Relaxed point defects in Cd2GeSe4 (I-4)

Each is one defect in a periodic cell, named by the atoms that it adds and removes. Nearby atoms may have rearranged, and its site needn't be the most stable one. Unless it was free, the lattice is the bulk crystal's, which may come from another functional.

Cd in place of one Se atom (Cd17Ge8Se31, charge +2), relaxed in r2SCAN+rVV10:
56
Lattice="-11.4337 0 0 0 -11.4337 0 -5.7169 -5.7169 11.3152" pbc="T T T"
Ge -8.609 -8.611 0.032
Ge -2.832 -2.942 0.005
Ge -8.559 -2.824 0
Cd -5.679 -5.845 0.076
Cd -11.364 -5.708 0.128
Se -3.972 -10.156 1.448
Se -7.399 -1.372 1.441
Se -1.762 -1.379 1.422
Se -9.685 -10.144 1.494
Se -1.76 -7.152 1.47
Se -7.494 -7.13 1.517
Se -3.949 -4.401 1.489
Se -9.659 -4.238 1.547
Cd -5.697 -8.64 2.747
Cd -11.502 -8.713 2.789
Cd -5.695 -2.884 2.812
Cd -11.381 -2.664 2.915
Se -4.237 -12.541 4.13
Se -7.198 -10.362 4.143
Se -10.025 -6.893 4.094
Se -4.282 -6.804 4.075
Se -12.855 -4.564 4.076
Se -12.928 -10.38 4.235
Se -7.209 -4.586 4.164
Se -9.982 -12.366 4.371
Cd -8.211 -8.285 5.327
Cd -2.985 -8.618 5.487
Cd -8.61 -14.254 5.614
Cd -14.196 -14.238 5.584
Ge -5.695 -11.449 5.644
Ge -11.408 -5.678 5.572
Ge -5.671 -5.657 5.62
Ge -11.436 -11.201 5.928
Se -12.666 -7.164 6.99
Se -6.753 -13.012 7.091
Se -4.625 -9.948 7.123
Se -6.739 -7.169 7.15
Se -10.342 -4.247 7.109
Se -4.509 -4.201 7.067
Se -12.546 -12.909 7.2
Cd -11.121 -9.245 7.824
Cd -14.445 -11.586 8.42
Cd -8.561 -5.704 8.38
Cd -14.315 -5.661 8.534
Cd -8.19 -11.737 8.822
Se -10.008 -7.521 9.745
Se -7.107 -15.456 9.793
Se -12.823 -15.363 9.813
Se -10.055 -13.231 9.797
Se -7.018 -9.687 9.831
Se -15.726 -7.496 9.766
Se -15.857 -13.227 9.907
Se -12.889 -9.929 9.871
Cd -11.46 -5.71 11.223
Ge -8.571 -14.372 11.309
Cd -5.697 -5.754 11.262

Cd in place of one Se atom (Cd17Ge8Se31, charge +1, atomic moments summing to 0.6 μB), relaxed in r2SCAN+rVV10:
56
Lattice="-11.4337 0 0 0 -11.4337 0 -5.7169 -5.7169 11.3152" pbc="T T T"
Cd -5.664 -5.821 0.018
Cd -11.385 -5.705 0.038
Ge -2.835 -2.89 0.04
Se -3.974 -10.018 1.419
Se -7.403 -1.378 1.446
Se -9.666 -10.117 1.47
Se -7.475 -7.105 1.472
Se -1.725 -7.085 1.474
Se -3.961 -4.379 1.503
Se -9.616 -4.298 1.48
Se -1.743 -1.37 1.491
Cd -11.46 -8.655 2.774
Cd -5.751 -8.603 2.812
Cd -5.737 -2.916 2.832
Cd -11.366 -2.789 2.849
Se -13.013 -10.355 4.081
Se -4.297 -6.805 4.126
Se -12.798 -4.675 4.102
Se -4.254 -12.593 4.155
Se -7.2 -10.348 4.201
Se -7.256 -4.596 4.203
Se -10.014 -12.439 4.267
Se -9.889 -7.098 4.29
Cd -2.956 -8.621 5.51
Cd -8.618 -14.229 5.648
Ge -11.342 -5.783 5.61
Cd -14.22 -2.911 5.567
Ge -5.708 -11.486 5.662
Ge -11.543 -11.277 5.749
Ge -5.734 -5.703 5.656
Cd -8.466 -8.738 5.886
Se -12.588 -7.267 7.045
Se -12.567 -12.959 7.138
Se -4.602 -9.973 7.117
Se -10.333 -4.276 7.122
Se -4.542 -4.233 7.089
Se -6.885 -12.879 7.184
Se -6.75 -7.188 7.219
Cd -10.761 -9.297 7.707
Cd -14.367 -11.552 8.421
Cd -8.573 -11.198 8.367
Cd -8.548 -5.689 8.445
Cd -14.279 -5.699 8.509
Se -9.97 -13.091 9.708
Se -12.81 -15.362 9.787
Se -7.081 -15.419 9.812
Se -12.802 -9.856 9.793
Se -15.72 -7.492 9.777
Se -10.019 -7.436 9.848
Se -15.824 -13.207 9.852
Se -7.042 -9.647 9.875
Cd -11.457 -17.082 11.283
Ge -14.311 -14.306 11.311
Ge -8.549 -14.245 11.256
Ge -14.233 -8.554 11.28
Cd -5.706 -5.75 11.281

Cd in place of one Ge atom (Cd17Ge7Se32, charge -2), relaxed in r2SCAN+rVV10:
56
Lattice="-11.4337 0 0 0 -11.4337 0 -5.7169 -5.7169 11.3152" pbc="T T T"
Cd -5.717 -11.417 0.001
Ge -8.602 -8.589 0.027
Ge -2.853 -2.849 0.025
Cd -11.43 -11.433 0.066
Se -1.758 -7.058 1.448
Se -7.43 -1.4 1.442
Se -3.993 -10.05 1.471
Se -7.427 -7.096 1.457
Se -9.661 -4.383 1.461
Se -4.003 -4.353 1.473
Se -1.733 -1.404 1.53
Se -9.691 -10.047 1.551
Cd -5.705 -8.571 2.839
Cd -5.74 -2.875 2.837
Cd -11.502 -8.567 2.869
Cd -11.366 -2.871 2.871
Se -9.808 -12.63 4.013
Se -13.065 -10.233 4.017
Se -4.273 -12.566 4.181
Se -7.185 -10.295 4.185
Se -9.963 -6.832 4.175
Se -4.25 -6.821 4.189
Se -12.913 -4.605 4.164
Se -7.196 -4.621 4.181
Cd -8.598 -14.257 5.592
Cd -2.829 -8.607 5.599
Cd -14.255 -14.263 5.688
Cd -11.436 -11.434 5.677
Ge -5.727 -11.435 5.677
Cd -8.612 -8.595 5.71
Ge -11.441 -5.72 5.656
Ge -5.723 -5.72 5.665
Se -4.596 -9.953 7.143
Se -10.302 -4.245 7.13
Se -4.619 -4.226 7.124
Se -6.832 -12.929 7.16
Se -12.559 -7.196 7.152
Se -6.805 -7.213 7.15
Se -12.629 -13.103 7.311
Se -10.239 -9.779 7.311
Cd -14.306 -11.52 8.42
Cd -8.571 -11.365 8.425
Cd -14.306 -5.7 8.45
Cd -8.569 -5.735 8.454
Se -10.026 -13.168 9.784
Se -12.856 -9.705 9.776
Se -12.85 -15.438 9.871
Se -7.114 -15.443 9.86
Se -15.809 -13.201 9.865
Se -7.082 -9.664 9.867
Se -15.765 -7.426 9.851
Se -10.037 -7.418 9.875
Cd -11.435 -11.43 11.231
Ge -8.59 -14.277 11.311
Cd -5.715 -11.424 11.303
Ge -14.287 -8.596 11.302

Cd in place of one Ge atom (Cd17Ge7Se32, charge -1, atomic moments summing to 0.7 μB), relaxed in r2SCAN+rVV10:
56
Lattice="-11.4337 0 0 0 -11.4337 0 -5.7169 -5.7169 11.3152" pbc="T T T"
Cd -5.723 -11.417 0.012
Ge -8.599 -8.573 0.015
Ge -2.867 -8.566 0.001
Ge -2.853 -2.851 0.022
Cd -11.429 -11.438 0.055
Se -1.768 -7.043 1.446
Se -9.657 -4.402 1.45
Se -9.681 -10.051 1.533
Se -3.986 -10.057 1.487
Se -7.433 -7.09 1.458
Se -3.993 -4.35 1.476
Se -7.455 -1.394 1.462
Se -1.734 -1.397 1.526
Cd -5.722 -8.578 2.832
Cd -11.482 -8.541 2.805
Cd -11.371 -2.898 2.806
Cd -5.727 -2.865 2.829
Se -9.852 -12.64 4.035
Se -13.044 -10.207 4.011
Se -4.248 -12.566 4.198
Se -7.2 -10.315 4.196
Se -9.963 -6.854 4.188
Se -4.255 -6.82 4.17
Se -12.904 -4.59 4.173
Se -7.198 -4.617 4.162
Cd -2.842 -8.585 5.602
Ge -5.73 -5.722 5.649
Cd -8.584 -2.84 5.601
Cd -14.248 -14.27 5.714
Cd -11.457 -11.408 5.691
Ge -5.721 -11.442 5.685
Cd -8.618 -8.613 5.724
Ge -11.437 -5.723 5.659
Se -4.586 -9.956 7.142
Se -6.805 -7.219 7.145
Se -10.292 -4.25 7.13
Se -4.631 -4.231 7.123
Se -6.838 -12.93 7.165
Se -12.566 -7.192 7.152
Se -12.589 -13.111 7.346
Se -10.271 -9.78 7.352
Cd -14.293 -11.504 8.437
Cd -8.58 -11.385 8.443
Cd -14.32 -5.707 8.452
Cd -8.55 -5.726 8.456
Se -15.807 -13.2 9.842
Se -10.034 -13.185 9.8
Se -12.841 -9.691 9.785
Se -7.088 -9.658 9.848
Se -15.774 -7.437 9.844
Se -12.848 -15.433 9.856
Se -7.1 -15.431 9.861
Se -10.031 -7.401 9.875
Cd -11.431 -11.428 11.24
Cd -5.723 -11.426 11.282
Ge -14.291 -8.596 11.301

Ge in place of one Se atom (Cd16Ge9Se31, charge -2), loosely relaxed in r2SCAN+rVV10:
56
Lattice="-11.4337 0 0 0 -11.4337 0 -5.7169 -5.7169 11.3152" pbc="T T T"
Ge -8.557 -8.575 0.005
Ge -2.88 -8.614 0.017
Cd -11.443 -5.75 0.029
Ge -8.588 -2.91 0.002
Ge -2.81 -2.875 0.001
Cd -11.401 -0.01 0.018
Cd -5.719 -0.008 0.015
Se -7.388 -7.073 1.425
Se -3.983 -10.101 1.535
Se -9.664 -10.043 1.512
Se -1.733 -7.146 1.5
Se -9.692 -4.399 1.53
Se -3.98 -4.35 1.464
Se -7.472 -1.392 1.47
Se -1.724 -1.386 1.497
Cd -5.727 -8.582 2.847
Cd -11.403 -2.861 2.838
Cd -5.743 -2.878 2.793
Cd -11.453 -8.617 2.902
Se -4.303 -12.549 4.147
Se -12.914 -10.403 4.142
Se -9.949 -6.826 4.147
Se -12.919 -4.607 4.141
Se -9.987 -12.55 4.167
Se -7.215 -10.246 4.235
Se -4.24 -6.824 4.17
Se -7.195 -4.594 4.187
Cd -8.573 -14.221 5.629
Cd -2.822 -8.635 5.563
Ge -11.426 -5.718 5.62
Cd -2.874 -2.844 5.599
Ge -5.748 -11.43 5.665
Ge -5.715 -5.718 5.668
Ge -11.336 -11.304 5.813
Cd -8.796 -8.677 5.883
Se -12.572 -13.004 7.08
Se -4.553 -9.974 7.119
Se -12.585 -7.181 7.111
Se -6.792 -7.23 7.114
Se -10.292 -4.251 7.114
Se -4.624 -4.187 7.119
Se -6.828 -12.9 7.18
Ge -10.598 -9.688 7.461
Cd -8.704 -11.26 8.238
Cd -14.213 -11.479 8.413
Cd -14.317 -5.685 8.44
Cd -8.514 -5.724 8.419
Se -12.811 -15.426 9.838
Se -15.735 -13.154 9.837
Se -9.938 -13.171 9.789
Se -12.796 -9.656 9.765
Se -15.757 -7.439 9.83
Se -7.086 -15.437 9.862
Se -7.07 -9.732 9.869
Se -9.987 -7.409 9.854
Cd -11.37 -11.438 11.17

Ge in place of one Se atom (Cd16Ge9Se31, charge -1, atomic moments summing to 0.5 μB), loosely relaxed in r2SCAN+rVV10:
56
Lattice="-11.4337 0 0 0 -11.4337 0 -5.7169 -5.7169 11.3152" pbc="T T T"
Ge -8.577 -8.598 0.004
Ge -2.863 -8.632 0.038
Ge -2.822 -2.874 0.016
Cd -11.42 -5.749 0.054
Se -7.451 -1.374 1.445
Se -9.676 -10.079 1.505
Se -3.98 -10.115 1.531
Se -7.427 -7.107 1.453
Se -1.746 -7.137 1.502
Se -9.648 -4.345 1.493
Se -3.977 -4.348 1.488
Se -1.719 -1.387 1.5
Cd -5.73 -8.604 2.843
Cd -5.74 -2.861 2.805
Cd -11.445 -8.623 2.871
Cd -11.386 -2.845 2.855
Se -9.97 -6.748 4.046
Se -12.961 -10.367 4.121
Se -12.925 -4.59 4.144
Se -9.999 -12.514 4.215
Se -4.321 -12.534 4.182
Se -7.237 -10.266 4.222
Se -4.26 -6.813 4.152
Se -7.202 -4.562 4.204
Cd -2.862 -14.256 5.608
Cd -2.873 -8.607 5.568
Ge -11.429 -5.723 5.602
Cd -8.592 -14.217 5.672
Ge -5.779 -11.418 5.695
Cd -8.7 -8.471 5.687
Ge -5.708 -5.69 5.664
Ge -11.441 -11.295 5.763
Se -12.577 -12.951 7.117
Se -4.589 -9.949 7.136
Se -12.508 -7.27 7.08
Se -6.79 -7.194 7.122
Se -10.322 -4.262 7.117
Se -4.569 -4.214 7.127
Se -6.858 -12.888 7.216
Ge -10.278 -9.767 7.262
Cd -14.287 -11.476 8.443
Cd -14.259 -5.752 8.408
Cd -8.545 -5.725 8.438
Cd -8.691 -11.369 8.516
Se -12.833 -15.434 9.816
Se -15.769 -13.179 9.847
Se -12.794 -9.711 9.785
Se -15.745 -7.461 9.795
Se -10.004 -7.456 9.833
Se -7.095 -15.442 9.855
Se -10.027 -13.246 9.851
Se -7.057 -9.724 9.89
Cd -11.398 -11.456 11.257
Ge -14.275 -8.588 11.287
Cd -17.118 -5.747 11.311
Cd -11.416 -5.716 11.287

Ge in place of one Cd atom (Cd15Ge9Se32, charge +2), relaxed in r2SCAN+rVV10:
56
Lattice="-11.4337 0 0 0 -11.4337 0 -5.7169 -5.7169 11.3152" pbc="T T T"
Ge -2.86 -8.666 0.021
Ge -8.587 -8.488 0.018
Cd -5.734 -5.681 0.005
Ge -2.868 -2.876 0.027
Ge -8.581 -2.83 0.018
Se -3.964 -10.098 1.529
Se -7.465 -7.063 1.513
Se -3.956 -4.377 1.518
Se -9.651 -4.326 1.529
Se -1.765 -1.384 1.512
Se -7.481 -1.323 1.488
Se -9.845 -9.955 1.606
Se -1.578 -7.221 1.596
Ge -11.435 -8.588 2.83
Cd -5.721 -8.58 2.815
Cd -11.434 -2.857 2.811
Cd -5.731 -2.85 2.819
Se -9.942 -12.539 4.144
Se -7.174 -10.345 4.143
Se -12.794 -10.163 4.068
Se -10.08 -6.993 4.053
Se -4.272 -6.8 4.134
Se -12.942 -4.607 4.122
Se -4.217 -12.527 4.154
Se -7.235 -4.615 4.15
Cd -8.543 -14.269 5.631
Cd -8.52 -8.643 5.646
Cd -2.912 -8.49 5.642
Ge -11.533 -5.727 5.638
Ge -5.746 -5.713 5.643
Cd -2.878 -2.869 5.621
Ge -11.351 -11.432 5.658
Ge -5.698 -11.438 5.651
Se -12.556 -12.883 7.088
Se -6.801 -12.925 7.146
Se -10.304 -9.934 7.148
Se -4.577 -9.937 7.108
Se -6.847 -7.214 7.123
Se -10.309 -4.286 7.05
Se -4.618 -4.233 7.118
Se -12.553 -7.226 7.154
Cd -14.288 -11.409 8.481
Cd -8.542 -11.44 8.471
Cd -14.312 -5.701 8.465
Cd -8.592 -5.742 8.472
Se -7.098 -15.414 9.822
Se -15.792 -13.163 9.826
Se -12.832 -9.664 9.84
Se -10.048 -7.477 9.837
Se -15.773 -7.43 9.845
Se -12.871 -15.408 9.898
Se -9.999 -13.153 9.904
Se -7.098 -9.705 9.867
Cd -17.072 -11.371 11.314
Cd -5.793 -5.768 11.291
Cd -11.415 -5.733 11.308
